Relaxed structures: amorphous Hf0.5Sc0.5O1.27N0.32 on 4H-SiC

The learned potential PET-MAD made the insulator by melting and quenching. DFT then relaxed each cell, the stacks only partly.

A periodic stack with two interfaces, and hydrogen caps where the channel is cut (C120H24Hf19N15O56Sc19Si120), relaxed in r2SCAN:
373
Lattice="9.2284 5.328 0 -9.2284 5.328 0 0 0 43.8443" pbc="T T T"
Si -3.031 5.31 0.016
Si 0.034 5.321 0.034
Si 6.199 5.328 0.002
Si -1.501 7.977 0.017
Si 4.639 7.957 0.06
Si 0.017 10.62 0.08
C -6.107 7.094 0.538
C -3.025 1.77 0.618
C 0.043 1.76 0.623
C -4.571 4.418 0.645
C -1.503 4.422 0.626
C 1.589 4.428 0.58
C 4.662 4.436 0.588
C -3.044 7.09 0.607
C 0.036 7.096 0.63
C 3.103 7.065 0.618
C 1.577 9.741 0.606
C -1.523 9.747 0.66
Si -3.065 1.773 2.514
Si 0.008 1.777 2.516
Si -4.608 4.438 2.523
Si -1.534 4.434 2.516
Si 1.553 4.439 2.488
Si 4.62 4.439 2.487
Si -6.143 7.105 2.479
Si -3.074 7.104 2.503
Si 0.007 7.102 2.517
Si 3.077 7.09 2.504
Si -1.542 9.762 2.53
Si 1.547 9.76 2.511
C -1.538 0.888 3.142
C 1.538 0.888 3.142
C -6.152 3.552 3.142
C -3.076 3.552 3.142
C 0 3.552 3.142
C 3.076 3.552 3.142
C 6.152 3.552 3.142
C -4.614 6.216 3.142
C -1.538 6.216 3.142
C 1.538 6.216 3.142
C 4.614 6.216 3.142
C 0 8.88 3.142
Si -1.538 0.888 5.036
Si 1.538 0.888 5.036
Si -6.152 3.552 5.036
Si -3.076 3.552 5.036
Si 0 3.552 5.036
Si 3.076 3.552 5.036
Si 6.152 3.552 5.036
Si -4.614 6.216 5.036
Si -1.538 6.216 5.036
Si 1.538 6.216 5.036
Si 4.614 6.216 5.036
Si 0 8.88 5.036
C -3.076 1.776 5.666
C 0 1.776 5.666
C 3.076 1.776 5.666
C -7.69 4.44 5.666
C -4.614 4.44 5.666
C -1.538 4.44 5.666
C 1.538 4.44 5.666
C 4.614 4.44 5.666
C 7.69 4.44 5.666
C -3.076 7.104 5.666
C 0 7.104 5.666
C 3.076 7.104 5.666
Si -3.076 1.776 7.554
Si 0 1.776 7.554
Si 3.076 1.776 7.554
Si -7.69 4.44 7.554
Si -4.614 4.44 7.554
Si -1.538 4.44 7.554
Si 1.538 4.44 7.554
Si 4.614 4.44 7.554
Si 7.69 4.44 7.554
Si -3.076 7.104 7.554
Si 0 7.104 7.554
Si 3.076 7.104 7.554
C 0 0 8.178
C -4.614 2.664 8.178
C -1.538 2.664 8.178
C 1.538 2.664 8.178
C 4.614 2.664 8.178
C -6.152 5.328 8.178
C -3.076 5.328 8.178
C 0 5.328 8.178
C 3.076 5.328 8.178
C 6.152 5.328 8.178
C -1.538 7.992 8.178
C 1.538 7.992 8.178
Si 0 0 10.071
Si -4.614 2.664 10.071
Si -1.538 2.664 10.071
Si 1.538 2.664 10.071
Si 4.614 2.664 10.071
Si -6.152 5.328 10.071
Si -3.076 5.328 10.071
Si 0 5.328 10.071
Si 3.076 5.328 10.071
Si 6.152 5.328 10.071
Si -1.538 7.992 10.071
Si 1.538 7.992 10.071
C -3.076 1.776 10.702
C 0 1.776 10.702
C 3.076 1.776 10.702
C -7.69 4.44 10.702
C -4.614 4.44 10.702
C -1.538 4.44 10.702
C 1.538 4.44 10.702
C 4.614 4.44 10.702
C 7.69 4.44 10.702
C -3.076 7.104 10.702
C 0 7.104 10.702
C 3.076 7.104 10.702
H -3.076 1.776 11.772
H 0 1.776 11.772
H 3.076 1.776 11.772
H -7.69 4.44 11.772
H -4.614 4.44 11.772
H -1.538 4.44 11.772
H 1.538 4.44 11.772
H 4.614 4.44 11.772
H 7.69 4.44 11.772
H -3.076 7.104 11.772
H 0 7.104 11.772
H 3.076 7.104 11.772
H -3.076 1.776 15.632
H 0 1.776 15.632
H 3.076 1.776 15.632
H -7.69 4.44 15.632
H -4.614 4.44 15.632
H -1.538 4.44 15.632
H 1.538 4.44 15.632
H 4.614 4.44 15.632
H 7.69 4.44 15.632
H -3.076 7.104 15.632
H 0 7.104 15.632
H 3.076 7.104 15.632
C -3.076 1.776 16.702
C 0 1.776 16.702
C 3.076 1.776 16.702
C -7.69 4.44 16.702
C -4.614 4.44 16.702
C -1.538 4.44 16.702
C 1.538 4.44 16.702
C 4.614 4.44 16.702
C 7.69 4.44 16.702
C -3.076 7.104 16.702
C 0 7.104 16.702
C 3.076 7.104 16.702
Si 0 0 17.333
Si -4.614 2.664 17.333
Si -1.538 2.664 17.333
Si 1.538 2.664 17.333
Si 4.614 2.664 17.333
Si -6.152 5.328 17.333
Si -3.076 5.328 17.333
Si 0 5.328 17.333
Si 3.076 5.328 17.333
Si 6.152 5.328 17.333
Si -1.538 7.992 17.333
Si 1.538 7.992 17.333
C 0 0 19.227
C -4.614 2.664 19.227
C -1.538 2.664 19.227
C 1.538 2.664 19.227
C 4.614 2.664 19.227
C -6.152 5.328 19.227
C -3.076 5.328 19.227
C 0 5.328 19.227
C 3.076 5.328 19.227
C 6.152 5.328 19.227
C -1.538 7.992 19.227
C 1.538 7.992 19.227
Si -3.076 1.776 19.85
Si 0 1.776 19.85
Si 3.076 1.776 19.85
Si -7.69 4.44 19.85
Si -4.614 4.44 19.85
Si -1.538 4.44 19.85
Si 1.538 4.44 19.85
Si 4.614 4.44 19.85
Si 7.69 4.44 19.85
Si -3.076 7.104 19.85
Si 0 7.104 19.85
Si 3.076 7.104 19.85
C -3.076 1.776 21.738
C 0 1.776 21.738
C 3.076 1.776 21.738
C -7.69 4.44 21.738
C -4.614 4.44 21.738
C -1.538 4.44 21.738
C 1.538 4.44 21.738
C 4.614 4.44 21.738
C 7.69 4.44 21.738
C -3.076 7.104 21.738
C 0 7.104 21.738
C 3.076 7.104 21.738
Si -1.538 0.888 22.369
Si 1.538 0.888 22.369
Si -6.152 3.552 22.369
Si -3.076 3.552 22.369
Si 0 3.552 22.369
Si 3.076 3.552 22.369
Si 6.152 3.552 22.369
Si -4.614 6.216 22.369
Si -1.538 6.216 22.369
Si 1.538 6.216 22.369
Si 4.614 6.216 22.369
Si 0 8.88 22.369
C -1.538 0.888 24.262
C 1.538 0.888 24.262
C -6.152 3.552 24.262
C -3.076 3.552 24.262
C 0 3.552 24.262
C 3.076 3.552 24.262
C 6.152 3.552 24.262
C -4.614 6.216 24.262
C -1.538 6.216 24.262
C 1.538 6.216 24.262
C 4.614 6.216 24.262
C 0 8.88 24.262
Si -0.008 1.777 24.902
Si 3.073 1.782 24.901
Si -7.696 4.444 24.89
Si -4.618 4.442 24.89
Si -1.548 4.438 24.893
Si 1.527 4.441 24.889
Si 4.611 4.443 24.894
Si 7.686 4.436 24.921
Si -3.082 7.111 24.921
Si -0.007 7.105 24.902
Si 3.071 7.104 24.878
Si 6.144 7.103 24.879
C -0.046 1.792 26.805
C 3.047 1.805 26.8
C -1.601 4.436 26.779
C 7.663 4.441 26.842
C -7.718 4.465 26.782
C -4.652 4.452 26.785
C 1.486 4.455 26.777
C 4.58 4.465 26.773
C -3.114 7.126 26.835
C -0.032 7.115 26.808
C 3.037 7.118 26.766
C 6.1 7.104 26.752
Si -0.029 0.021 27.448
Si -1.626 2.653 27.389
Si 1.498 2.69 27.402
Si -3.132 5.34 27.43
Si -0.083 5.322 27.419
Si 3.032 5.336 27.359
Si 6.108 5.341 27.433
Si -6.176 5.363 27.385
Si 1.51 8.021 27.363
Si 4.575 7.997 27.368
Si 4.574 2.717 27.471
Si -1.572 7.99 27.491
O -6.194 5.368 29.044
O 2.905 5.364 29.015
O 4.522 7.991 29.028
O -1.781 2.595 29.052
O 1.437 2.725 29.061
O 4.491 2.898 29.077
O -3.137 5.348 29.069
O -9.17 5.359 29.088
O 6.069 5.441 29.055
O 1.569 8.047 29.059
N -0.222 5.29 29.155
O -1.491 7.902 29.154
Sc 1.338 6.229 29.991
Sc -0.31 3.405 30.128
Sc -6.175 3.715 30.17
Sc 5.841 6.979 30.218
Sc 1.723 1.079 30.367
Sc 3.605 4.012 30.439
Hf -1.865 6.039 30.418
Sc -0.347 9.237 30.477
N -7.71 4.471 31.304
O 0.226 1.945 31.374
O 3.091 2.28 31.429
O 4.749 5.512 31.492
O -0.533 7.245 31.575
N -1.238 4.45 31.732
N 1.952 5.376 31.693
O 4.124 8.271 31.784
O 7.526 4.362 31.924
O -3.274 6.346 32.049
O -2.551 1.945 32.13
Hf 3.232 6.627 32.724
Sc -3.713 4.306 32.841
Sc -4.982 7.064 32.885
Hf 6.1 5.418 33.009
Hf -0.652 2.36 33.073
Hf 0.203 5.486 33.059
Hf -1.888 7.944 33.139
Sc -7.426 4.686 33.347
N 5.441 3.377 33.609
N -5.449 5.198 33.681
O 0.675 0.96 33.88
N 0.277 3.814 34.149
N 1.681 6.942 34.08
N 4.527 6.11 34.295
N -1.247 6.462 34.415
O -1.861 1.173 34.488
O -0.957 9.179 34.493
O -3.207 4.038 34.792
O 1.506 9.561 35.344
Hf -0.279 0.22 35.549
Sc -3.459 2.127 35.457
Sc 0.159 7.739 35.531
Hf 4.767 3.645 35.564
Sc 2.814 6.312 35.726
Sc -5.621 4.634 35.854
O 2.873 4.238 35.965
Hf -2.5 5.801 36.041
Sc 0.811 3.806 36.055
N -4.247 7.048 36.17
O 3.921 7.913 36.45
O 6.121 4.546 36.614
N 0.115 2.007 36.944
O 1.128 6.38 36.863
O -0.937 4.63 36.974
O -1.417 7.273 37.125
O -2.806 2.036 37.295
O -6.531 5.564 37.377
O -0.323 9.932 37.355
O -3.814 4.87 37.489
Hf -1.459 3.139 38.242
Hf -4.897 6.597 38.215
Hf -2.217 9.043 38.227
Hf 0.985 0.772 38.378
Sc 4.719 7.671 38.418
Hf -0.057 6.325 38.579
N -3.946 8.326 39.195
O 2.53 1.796 39.328
O 4.138 6.002 39.431
O -1.068 4.799 39.581
O 1.127 7.617 39.56
O -0.256 2.242 39.689
O -2.991 2.929 39.73
O 1.458 5.145 39.729
O 6.786 5.168 39.696
O -1.318 7.679 39.652
O 3.583 8.542 39.837
O 0.185 10.398 39.922
O -4.399 5.847 40.066
Hf 2.657 6.756 40.632
Hf 4.954 4.568 40.724
Hf 0.361 3.972 40.869
Sc -2.871 7.048 40.903
Sc 0.086 8.655 40.948
Hf -1.259 0.878 40.967
Hf -4.185 4.012 40.955
Sc -6.032 6.95 41.196
N 3.309 5.314 41.98
N -4.439 8.07 41.991
O 1.556 2.655 42.114
O -1.328 2.611 42.166
O -5.967 5.211 42.185
O -3.025 5.294 42.204
O 0.02 5.289 42.245
O 6.31 5.399 42.169
O 1.585 7.894 42.177
O -1.468 7.971 42.214
O 4.624 7.945 42.276
O -0.113 10.529 42.291
Si 3.15 5.304 43.69
Si -4.536 8.012 43.737
Si -1.48 2.655 43.83
Si 1.567 2.656 43.81
Si -6.096 5.277 43.831
Si 1.587 7.951 43.838

A periodic stack with two interfaces, and hydrogen caps where the channel is cut (C120H24Hf19N15O56Sc19Si120), relaxed in r2SCAN:
373
Lattice="9.2284 5.328 0 -9.2284 5.328 0 0 0 43.8384" pbc="T T T"
Si -3.097 5.357 0.021
Si -4.601 7.996 0.039
Si -1.484 7.952 0.008
Si 4.592 7.995 0.006
Si 9.21 5.327 0.309
C -0.008 1.8 0.528
C -7.683 4.446 0.585
C -4.635 4.445 0.621
C -1.554 4.441 0.62
C 1.529 4.429 0.604
C 4.592 4.446 0.616
C -6.155 7.1 0.608
C 0.046 7.091 0.627
C 3.062 7.1 0.597
C 6.129 7.087 0.609
C -1.547 9.757 0.647
C -3.066 7.122 0.659
Si -0.003 1.789 2.512
Si -4.616 4.442 2.505
Si -1.544 4.439 2.493
Si 1.54 4.438 2.491
Si 4.606 4.446 2.498
Si 7.683 4.436 2.544
Si -6.15 7.104 2.502
Si -3.071 7.104 2.519
Si 0.013 7.093 2.501
Si 3.07 7.094 2.49
Si 6.144 7.102 2.491
Si 1.544 9.763 2.529
C -1.538 0.888 3.142
C 1.538 0.888 3.142
C -6.152 3.552 3.142
C -3.076 3.552 3.142
C 0 3.552 3.142
C 3.076 3.552 3.142
C 6.152 3.552 3.142
C -4.614 6.216 3.142
C -1.538 6.216 3.142
C 1.538 6.216 3.142
C 4.614 6.216 3.142
C 0 8.88 3.142
Si -1.538 0.888 5.036
Si 1.538 0.888 5.036
Si -6.152 3.552 5.036
Si -3.076 3.552 5.036
Si 0 3.552 5.036
Si 3.076 3.552 5.036
Si 6.152 3.552 5.036
Si -4.614 6.216 5.036
Si -1.538 6.216 5.036
Si 1.538 6.216 5.036
Si 4.614 6.216 5.036
Si 0 8.88 5.036
C -3.076 1.776 5.666
C 0 1.776 5.666
C 3.076 1.776 5.666
C -7.69 4.44 5.666
C -4.614 4.44 5.666
C -1.538 4.44 5.666
C 1.538 4.44 5.666
C 4.614 4.44 5.666
C 7.69 4.44 5.666
C -3.076 7.104 5.666
C 0 7.104 5.666
C 3.076 7.104 5.666
Si -3.076 1.776 7.554
Si 0 1.776 7.554
Si 3.076 1.776 7.554
Si -7.69 4.44 7.554
Si -4.614 4.44 7.554
Si -1.538 4.44 7.554
Si 1.538 4.44 7.554
Si 4.614 4.44 7.554
Si 7.69 4.44 7.554
Si -3.076 7.104 7.554
Si 0 7.104 7.554
Si 3.076 7.104 7.554
C 0 0 8.178
C -4.614 2.664 8.178
C -1.538 2.664 8.178
C 1.538 2.664 8.178
C 4.614 2.664 8.178
C -6.152 5.328 8.178
C -3.076 5.328 8.178
C 0 5.328 8.178
C 3.076 5.328 8.178
C 6.152 5.328 8.178
C -1.538 7.992 8.178
C 1.538 7.992 8.178
Si 0 0 10.071
Si -4.614 2.664 10.071
Si -1.538 2.664 10.071
Si 1.538 2.664 10.071
Si 4.614 2.664 10.071
Si -6.152 5.328 10.071
Si -3.076 5.328 10.071
Si 0 5.328 10.071
Si 3.076 5.328 10.071
Si 6.152 5.328 10.071
Si -1.538 7.992 10.071
Si 1.538 7.992 10.071
C -3.076 1.776 10.702
C 0 1.776 10.702
C 3.076 1.776 10.702
C -7.69 4.44 10.702
C -4.614 4.44 10.702
C -1.538 4.44 10.702
C 1.538 4.44 10.702
C 4.614 4.44 10.702
C 7.69 4.44 10.702
C -3.076 7.104 10.702
C 0 7.104 10.702
C 3.076 7.104 10.702
H -3.076 1.776 11.772
H 0 1.776 11.772
H 3.076 1.776 11.772
H -7.69 4.44 11.772
H -4.614 4.44 11.772
H -1.538 4.44 11.772
H 1.538 4.44 11.772
H 4.614 4.44 11.772
H 7.69 4.44 11.772
H -3.076 7.104 11.772
H 0 7.104 11.772
H 3.076 7.104 11.772
H -3.076 1.776 15.632
H 0 1.776 15.632
H 3.076 1.776 15.632
H -7.69 4.44 15.632
H -4.614 4.44 15.632
H -1.538 4.44 15.632
H 1.538 4.44 15.632
H 4.614 4.44 15.632
H 7.69 4.44 15.632
H -3.076 7.104 15.632
H 0 7.104 15.632
H 3.076 7.104 15.632
C -3.076 1.776 16.702
C 0 1.776 16.702
C 3.076 1.776 16.702
C -7.69 4.44 16.702
C -4.614 4.44 16.702
C -1.538 4.44 16.702
C 1.538 4.44 16.702
C 4.614 4.44 16.702
C 7.69 4.44 16.702
C -3.076 7.104 16.702
C 0 7.104 16.702
C 3.076 7.104 16.702
Si 0 0 17.333
Si -4.614 2.664 17.333
Si -1.538 2.664 17.333
Si 1.538 2.664 17.333
Si 4.614 2.664 17.333
Si -6.152 5.328 17.333
Si -3.076 5.328 17.333
Si 0 5.328 17.333
Si 3.076 5.328 17.333
Si 6.152 5.328 17.333
Si -1.538 7.992 17.333
Si 1.538 7.992 17.333
C 0 0 19.227
C -4.614 2.664 19.227
C -1.538 2.664 19.227
C 1.538 2.664 19.227
C 4.614 2.664 19.227
C -6.152 5.328 19.227
C -3.076 5.328 19.227
C 0 5.328 19.227
C 3.076 5.328 19.227
C 6.152 5.328 19.227
C -1.538 7.992 19.227
C 1.538 7.992 19.227
Si -3.076 1.776 19.85
Si 0 1.776 19.85
Si 3.076 1.776 19.85
Si -7.69 4.44 19.85
Si -4.614 4.44 19.85
Si -1.538 4.44 19.85
Si 1.538 4.44 19.85
Si 4.614 4.44 19.85
Si 7.69 4.44 19.85
Si -3.076 7.104 19.85
Si 0 7.104 19.85
Si 3.076 7.104 19.85
C -3.076 1.776 21.738
C 0 1.776 21.738
C 3.076 1.776 21.738
C -7.69 4.44 21.738
C -4.614 4.44 21.738
C -1.538 4.44 21.738
C 1.538 4.44 21.738
C 4.614 4.44 21.738
C 7.69 4.44 21.738
C -3.076 7.104 21.738
C 0 7.104 21.738
C 3.076 7.104 21.738
Si -1.538 0.888 22.369
Si 1.538 0.888 22.369
Si -6.152 3.552 22.369
Si -3.076 3.552 22.369
Si 0 3.552 22.369
Si 3.076 3.552 22.369
Si 6.152 3.552 22.369
Si -4.614 6.216 22.369
Si -1.538 6.216 22.369
Si 1.538 6.216 22.369
Si 4.614 6.216 22.369
Si 0 8.88 22.369
C -1.538 0.888 24.262
C 1.538 0.888 24.262
C -6.152 3.552 24.262
C -3.076 3.552 24.262
C 0 3.552 24.262
C 3.076 3.552 24.262
C 6.152 3.552 24.262
C -4.614 6.216 24.262
C -1.538 6.216 24.262
C 1.538 6.216 24.262
C 4.614 6.216 24.262
C 0 8.88 24.262
Si -3.079 1.778 24.901
Si 0.006 1.777 24.903
Si 3.076 1.778 24.908
Si -7.682 4.447 24.911
Si -4.613 4.434 24.9
Si -1.536 4.431 24.92
Si 1.537 4.434 24.908
Si 4.606 4.442 24.902
Si 7.691 4.446 24.855
Si -3.08 7.096 24.862
Si 0.01 7.095 24.876
Si 3.079 7.106 24.903
C 0.012 1.764 26.772
C -4.61 4.439 26.79
C -1.54 4.429 26.813
C 1.544 4.427 26.776
C 4.613 4.442 26.804
C 7.692 4.441 26.783
C -7.678 4.451 26.809
C -6.13 7.104 26.797
C -3.076 7.096 26.793
C 0.021 7.087 26.805
C 3.08 7.106 26.783
C 6.157 7.098 26.793
Si -1.52 7.976 27.076
Si 1.552 2.65 27.439
Si 4.614 2.678 27.447
Si -9.205 5.336 27.422
Si -6.136 5.344 27.433
Si -3.069 5.314 27.43
Si 3.049 5.327 27.412
Si 6.143 5.327 27.39
Si 4.614 7.989 27.405
Si -1.511 2.638 27.455
Si 0.011 5.285 27.505
Si 1.556 8.005 27.473
O 1.531 2.593 29.046
O 9.074 5.302 29.041
O -4.585 2.7 29.094
O -6.036 5.323 29.097
O -3.184 5.346 29.079
O 6.191 5.349 29.061
O 3.066 5.392 29.055
O -4.509 7.966 29.063
N -1.52 2.561 29.176
N 0.075 5.242 29.176
N 1.622 8.021 29.154
Sc 0.261 3.501 30.233
Sc 4.571 5.82 30.245
Hf -6.314 3.645 30.307
Hf -2.906 3.613 30.282
Hf 7.757 5.96 30.346
Sc 1.345 6.287 30.329
Sc -4.618 6.533 30.369
O -4.572 4.586 31.264
O 3.249 7.143 31.305
N -3.076 1.821 31.482
O -0.203 1.786 31.608
O -1.452 4.182 31.581
O -1.605 9.614 31.593
O -7.594 4.473 31.679
O 1.492 4.503 31.685
O 0.158 6.973 31.845
O 2.984 1.982 31.988
N 4.631 4.667 32.035
O -3.314 6.895 31.961
Hf 1.354 0.851 32.562
Hf -2.963 8.721 32.74
Hf 2.949 3.851 32.787
Sc 0.128 8.754 32.822
Hf 4.497 6.866 32.963
Hf -1.721 2.531 33.101
Hf -0.946 5.865 33.104
Sc -4.067 5.077 33.269
O 8.964 5.36 33.636
O -5.076 3.379 33.747
N -2.286 4.356 34.002
N -1.426 7.72 34.003
O 6.158 6.713 34.27
O -7.197 5.981 34.388
O 1.358 8.465 34.391
O -0.301 2.552 34.527
N 3.435 5.965 34.488
O 0.274 5.452 34.596
O -4.306 6.544 34.576
O 5.647 3.927 34.67
O 2.647 3.306 34.8
Sc 0.185 0.808 35.444
Sc 3.085 8.3 35.396
Hf 1.96 5.054 35.706
Sc -2.945 7.589 35.729
Sc -1.231 3.905 35.818
Hf 5.137 5.602 35.76
Hf -5.942 6.742 35.759
Sc 0.058 7.924 35.791
O -6.082 4.715 36.552
O 1.731 7.025 36.615
O -1.331 6.899 36.835
O 4.708 7.44 36.761
O 0.023 9.821 36.814
O 1.601 1.589 36.906
O 0.45 4.315 37.025
O -1.357 2.125 37.056
O 3.457 4.965 37.128
N -4.457 7.229 37.192
O 6.113 4.582 37.322
O -2.576 4.543 37.424
Hf -3.203 2.675 38.192
Hf -7.302 4.99 38.214
Sc 4.39 3.545 38.276
Sc -0.522 5.653 38.303
Sc 0.554 2.623 38.364
Hf 7.889 5.093 38.409
Sc 2.721 6.948 38.478
Hf -3.709 5.92 38.729
O 0.429 0.73 39.067
O 6.877 6.589 39.338
N 1.936 8.658 39.31
O -5.719 5.594 39.441
O 2.456 3.214 39.496
O 1.169 6.086 39.52
O 4.361 7.231 39.543
O -0.334 3.925 39.633
O -1.907 6.152 39.639
N -1.298 8.979 39.688
O -3.544 4.031 39.77
O -4.134 7.701 39.795
Sc 0.185 7.803 40.712
Sc -5.798 3.687 40.771
Hf 1.487 4.539 40.941
Sc -5.913 7.137 40.955
Hf -1.759 4.517 41.123
Sc 5.933 6.917 41.136
Hf -2.762 8.73 41.113
N -1.792 2.712 42.044
O 1.718 2.717 42.107
N 6.154 5.162 42.09
N -0.043 5.266 42.071
O 2.905 5.275 42.131
O -6.139 5.378 42.124
O 1.649 8.16 42.119
O -3.137 5.426 42.242
N -1.332 7.946 42.18
O -4.575 7.969 42.238
O 4.512 8.001 42.208
Si -1.616 2.677 43.723
Si 1.572 2.678 43.774
Si -6.136 5.346 43.785
Si -0.015 5.322 43.792
Si 3.054 5.324 43.777
Si 6.132 5.303 43.784
Si 1.55 7.99 43.758
